Relaxed structures: P-3m1 ZrSe2(0001) on Fm-3m Na2S(111)

4 cells of ZrSe2(0001) on 3 of Na2S(111), with [2-1-10] along [1-21]; the film is strained by +4.5% and +4.5% in the plane and −2.7% along its normal. The learned potential PET-MAD placed the film on the substrate, for up to three pairs of terminations. DFT then relaxed up to 6 Å on each side of the interface, with the rest of the substrate held and the rest of the film rigid, and the same atoms of each slab alone.

The interface (30 Na, 15 S, 32 Se and 16 Zr atoms), relaxed in r2SCAN+rVV10:
93
Lattice="0 7.9313 0 -6.8687 -3.9656 0 0 0 53.76" pbc="T T F"
Na -6.864 1.322 6.622
Na -2.284 1.322 6.622
Na -4.574 5.288 6.622
S -6.861 -1.32 7.475
S -4.571 2.645 7.475
S -2.282 6.611 7.475
Na -6.858 -3.96 8.452
Na -4.568 0.006 8.452
Na -2.278 3.972 8.452
Na -2.296 -1.325 10.304
Na -4.585 2.64 10.304
Na -0.006 2.64 10.304
S -4.579 0 11.236
S 0 0 11.236
S -2.29 3.966 11.236
Na -4.579 -2.644 12.17
Na -2.29 1.322 12.17
Na 0 5.287 12.17
Na -4.579 0 14.04
Na 0 0 14.04
Na -2.29 3.966 14.04
S -4.579 -2.644 14.975
S -2.29 1.322 14.975
S 0 5.287 14.975
Na -2.29 -1.322 15.909
Na -4.579 2.644 15.909
Na 0 2.644 15.909
Na -4.579 -2.644 17.779
Na -2.29 1.322 17.779
Na 0 5.287 17.779
S -6.868 -1.321 18.712
S -2.289 -1.321 18.713
S -4.578 2.644 18.713
Na -6.864 -3.962 19.661
Na -4.579 0 19.657
Na -2.29 3.966 19.659
Na -4.578 2.634 21.534
Na -0.008 2.653 21.533
Na -2.266 6.618 21.527
S -6.864 -3.962 22.468
S -4.574 0.006 22.469
S -2.281 3.967 22.466
Na -4.559 -2.631 23.327
Na -2.282 1.309 23.448
Na -0.014 5.302 23.47
Se -1.712 6.837 26.139
Se -5.135 0.879 26.157
Se -1.706 2.873 26.155
Se -5.16 4.845 26.178
Zr -6.292 -1.093 27.664
Zr -2.848 0.892 27.664
Zr -6.293 2.852 27.66
Zr -2.857 4.857 27.653
Se -3.991 -1.088 29.139
Se -0.556 0.888 29.143
Se -3.993 2.881 29.136
Se -0.57 4.861 29.14
Se -5.145 0.883 32.203
Se -1.711 2.866 32.203
Se -5.145 4.849 32.203
Se -1.711 6.832 32.203
Zr -6.29 -1.097 33.694
Zr -2.856 0.885 33.694
Zr -6.29 2.868 33.694
Zr -2.856 4.851 33.694
Se -4.003 -1.097 35.185
Se -0.569 0.885 35.185
Se -4.003 2.868 35.185
Se -0.569 4.851 35.185
Se -5.145 0.883 38.229
Se -1.711 2.866 38.229
Se -5.145 4.849 38.229
Se -1.711 6.832 38.229
Zr -6.29 -1.097 39.721
Zr -2.856 0.885 39.721
Zr -6.29 2.868 39.721
Zr -2.856 4.851 39.721
Se -4.003 -1.097 41.211
Se -0.569 0.885 41.211
Se -4.003 2.868 41.211
Se -0.569 4.851 41.211
Se -5.147 0.897 44.226
Se -1.713 2.88 44.226
Se -5.147 4.863 44.226
Se -1.713 6.846 44.226
Zr -6.298 -1.094 45.705
Zr -2.863 0.889 45.705
Zr -6.298 2.872 45.705
Zr -2.863 4.854 45.705
Se -4.006 -1.087 47.185
Se -0.572 0.895 47.185
Se -4.006 2.878 47.185
Se -0.572 4.861 47.185

The strained slab of P-3m1 ZrSe2(0001) alone (32 Se and 16 Zr atoms), relaxed in r2SCAN+rVV10:
48
Lattice="0 7.9313 0 -6.8687 -3.9656 0 0 0 34.56" pbc="T T F"
Se -5.148 0.885 6.802
Se -1.714 2.867 6.802
Se -5.148 4.85 6.802
Se -1.714 6.833 6.802
Zr -6.289 -1.101 8.283
Zr -2.855 0.882 8.283
Zr -6.289 2.865 8.283
Zr -2.855 4.848 8.283
Se -4.003 -1.098 9.763
Se -0.569 0.885 9.763
Se -4.003 2.868 9.763
Se -0.569 4.851 9.763
Se -5.144 0.881 12.775
Se -1.709 2.864 12.775
Se -5.144 4.846 12.775
Se -1.709 6.829 12.775
Zr -6.289 -1.1 14.267
Zr -2.855 0.883 14.267
Zr -6.289 2.865 14.267
Zr -2.855 4.848 14.267
Se -4.002 -1.1 15.757
Se -0.568 0.883 15.757
Se -4.002 2.866 15.757
Se -0.568 4.848 15.757
Se -5.144 0.881 18.802
Se -1.709 2.864 18.802
Se -5.144 4.846 18.802
Se -1.709 6.829 18.802
Zr -6.289 -1.1 20.294
Zr -2.855 0.883 20.294
Zr -6.289 2.865 20.294
Zr -2.855 4.848 20.294
Se -4.002 -1.1 21.784
Se -0.568 0.883 21.784
Se -4.002 2.866 21.784
Se -0.568 4.848 21.784
Se -5.146 0.895 24.799
Se -1.712 2.877 24.799
Se -5.146 4.86 24.799
Se -1.712 6.843 24.799
Zr -6.296 -1.097 26.278
Zr -2.862 0.886 26.278
Zr -6.296 2.869 26.278
Zr -2.862 4.852 26.278
Se -4.005 -1.09 27.758
Se -0.57 0.893 27.758
Se -4.005 2.876 27.758
Se -0.57 4.858 27.758
